Relaxed structures from a DFT study of SiClF adsorbed on Si/Ti-terminated Ti5Si3(0001)

They can include metastable forms and reference structures, such as a clean host or a free molecule. Learned potentials proposed many of the starting structures, and made any amorphous part.

A slab (ClFSi37Ti54, net moment 2.1 μB), relaxed in rev-vdW-DF2 with the first 48 atoms held:
93
Lattice="12.894 0 0 -6.447 11.1665 0 0 0 25" pbc="T T F"
Si 6.447 0.807 6
Si 2.525 1.458 6
Si 10.369 1.458 6
Ti 0 1.858 6
Ti 4.838 2.793 6
Ti 8.056 2.793 6
Si 0 4.529 6
Si 3.922 5.18 6
Si 8.972 5.18 6
Ti 6.447 5.58 6
Ti -1.609 6.515 6
Ti 1.609 6.515 6
Si 6.447 8.251 6
Si -2.525 8.902 6
Si 2.525 8.902 6
Ti 0 9.303 6
Ti -4.838 10.237 6
Ti 4.838 10.237 6
Ti 4.298 0 7.276
Ti 8.596 0 7.276
Ti -2.149 3.722 7.276
Ti 2.149 3.722 7.276
Ti -4.298 7.444 7.276
Ti 4.298 7.444 7.276
Ti 1.609 0.929 8.552
Ti 11.285 0.929 8.552
Ti 6.447 1.864 8.552
Si 3.922 2.264 8.552
Si 8.972 2.264 8.552
Si 0 2.915 8.552
Ti 4.838 4.651 8.552
Ti 8.056 4.651 8.552
Ti 0 5.586 8.552
Si -2.525 5.987 8.552
Si 2.525 5.987 8.552
Si 6.447 6.637 8.552
Ti -1.609 8.373 8.552
Ti 1.609 8.373 8.552
Ti 6.447 9.308 8.552
Si -3.922 9.709 8.552
Si 3.922 9.709 8.552
Si 0 10.36 8.552
Ti 4.298 0 9.829
Ti 8.596 0 9.829
Ti -2.149 3.722 9.829
Ti 2.149 3.722 9.829
Ti -4.298 7.444 9.829
Ti 4.298 7.444 9.829
Ti -1.573 6.538 11.038
Ti 1.582 6.529 11.041
Ti -0.003 9.268 11.038
Si 6.447 0.76 11.115
Si 2.554 1.474 11.09
Si 10.347 1.468 11.077
Ti 0.002 1.822 11.076
Ti 4.868 2.81 11.083
Ti 8.032 2.809 11.086
Si -0.001 4.496 11.142
Si 3.884 5.203 11.114
Si 9.017 5.207 11.124
Ti 6.449 5.55 11.085
Si 6.445 8.226 11.08
Si -2.557 8.919 11.138
Si 2.553 8.918 11.095
Ti -4.87 10.258 11.078
Ti 4.865 10.253 11.079
Ti 4.28 0.001 12.545
Ti 8.628 0.014 12.529
Ti 2.144 3.705 12.541
Ti 10.746 3.672 12.527
Ti 4.323 7.464 12.532
Ti 8.556 7.47 12.533
Ti 1.637 0.947 13.475
Ti 11.263 0.937 13.469
Ti 6.444 1.859 13.477
Ti 8.05 4.647 13.483
Ti 4.828 4.652 13.48
Si -2.549 5.971 13.528
Ti 1.591 8.364 13.498
Ti 6.441 9.283 13.473
Ti -0.02 5.592 13.612
Si 2.529 6 13.595
Ti -1.618 8.351 13.607
Si 0.016 10.357 13.584
Si 3.955 2.283 13.685
Si 8.93 2.281 13.703
Si 0 2.863 13.667
Si 6.44 6.592 13.699
Si -3.97 9.736 13.672
Si 3.956 9.729 13.681
Si 0.272 7.671 15.413
F -1.346 8.248 15.732
Cl -0.103 5.614 16.132

A slab (ClFSi37Ti54, net moment 1.8 μB), relaxed in rev-vdW-DF2 with the first 48 atoms held:
93
Lattice="12.894 0 0 -6.447 11.1665 0 0 0 25" pbc="T T F"
Si 6.447 0.807 6
Si 2.525 1.458 6
Si 10.369 1.458 6
Ti 0 1.858 6
Ti 4.838 2.793 6
Ti 8.056 2.793 6
Si 0 4.529 6
Si 3.922 5.18 6
Si 8.972 5.18 6
Ti 6.447 5.58 6
Ti -1.609 6.515 6
Ti 1.609 6.515 6
Si 6.447 8.251 6
Si -2.525 8.902 6
Si 2.525 8.902 6
Ti 0 9.303 6
Ti -4.838 10.237 6
Ti 4.838 10.237 6
Ti 4.298 0 7.276
Ti 8.596 0 7.276
Ti -2.149 3.722 7.276
Ti 2.149 3.722 7.276
Ti -4.298 7.444 7.276
Ti 4.298 7.444 7.276
Ti 1.609 0.929 8.552
Ti 11.285 0.929 8.552
Ti 6.447 1.864 8.552
Si 3.922 2.264 8.552
Si 8.972 2.264 8.552
Si 0 2.915 8.552
Ti 4.838 4.651 8.552
Ti 8.056 4.651 8.552
Ti 0 5.586 8.552
Si -2.525 5.987 8.552
Si 2.525 5.987 8.552
Si 6.447 6.637 8.552
Ti -1.609 8.373 8.552
Ti 1.609 8.373 8.552
Ti 6.447 9.308 8.552
Si -3.922 9.709 8.552
Si 3.922 9.709 8.552
Si 0 10.36 8.552
Ti 4.298 0 9.829
Ti 8.596 0 9.829
Ti -2.149 3.722 9.829
Ti 2.149 3.722 9.829
Ti -4.298 7.444 9.829
Ti 4.298 7.444 9.829
Ti -1.565 6.542 11.047
Ti 1.588 6.527 11.035
Si 6.445 0.779 11.098
Si 2.552 1.476 11.088
Si 10.34 1.476 11.09
Ti -0.002 1.83 11.084
Ti 4.861 2.815 11.079
Ti 8.032 2.818 11.081
Si 0.001 4.499 11.109
Si 3.886 5.203 11.115
Si 9.019 5.21 11.119
Ti 6.45 5.549 11.086
Si 6.442 8.23 11.073
Si 2.557 8.918 11.085
Ti -0.007 9.272 11.069
Ti -4.879 10.264 11.066
Ti 4.86 10.259 11.078
Si -2.564 8.923 11.156
Ti 4.285 0.016 12.543
Ti 8.609 0.006 12.525
Ti -2.135 3.702 12.537
Ti 2.137 3.702 12.54
Ti 4.339 7.464 12.528
Ti 8.543 7.465 12.529
Ti 11.268 0.945 13.473
Ti 1.619 0.964 13.471
Ti 6.442 1.892 13.461
Ti 4.84 4.649 13.479
Ti 8.056 4.653 13.483
Ti 0.008 5.716 13.465
Ti 1.576 8.313 13.462
Ti 6.423 9.293 13.468
Si -2.541 5.987 13.561
Si 2.552 5.978 13.598
Si -3.994 9.752 13.639
Si -0.001 10.362 13.624
Si 3.95 2.291 13.688
Si 8.938 2.281 13.679
Si -0.003 2.903 13.688
Si 6.442 6.59 13.712
Ti -1.702 8.39 13.674
Si 3.934 9.725 13.678
Si 0.422 8.739 15.546
Cl -1.689 8.279 16.155
F 0.724 9.599 16.887
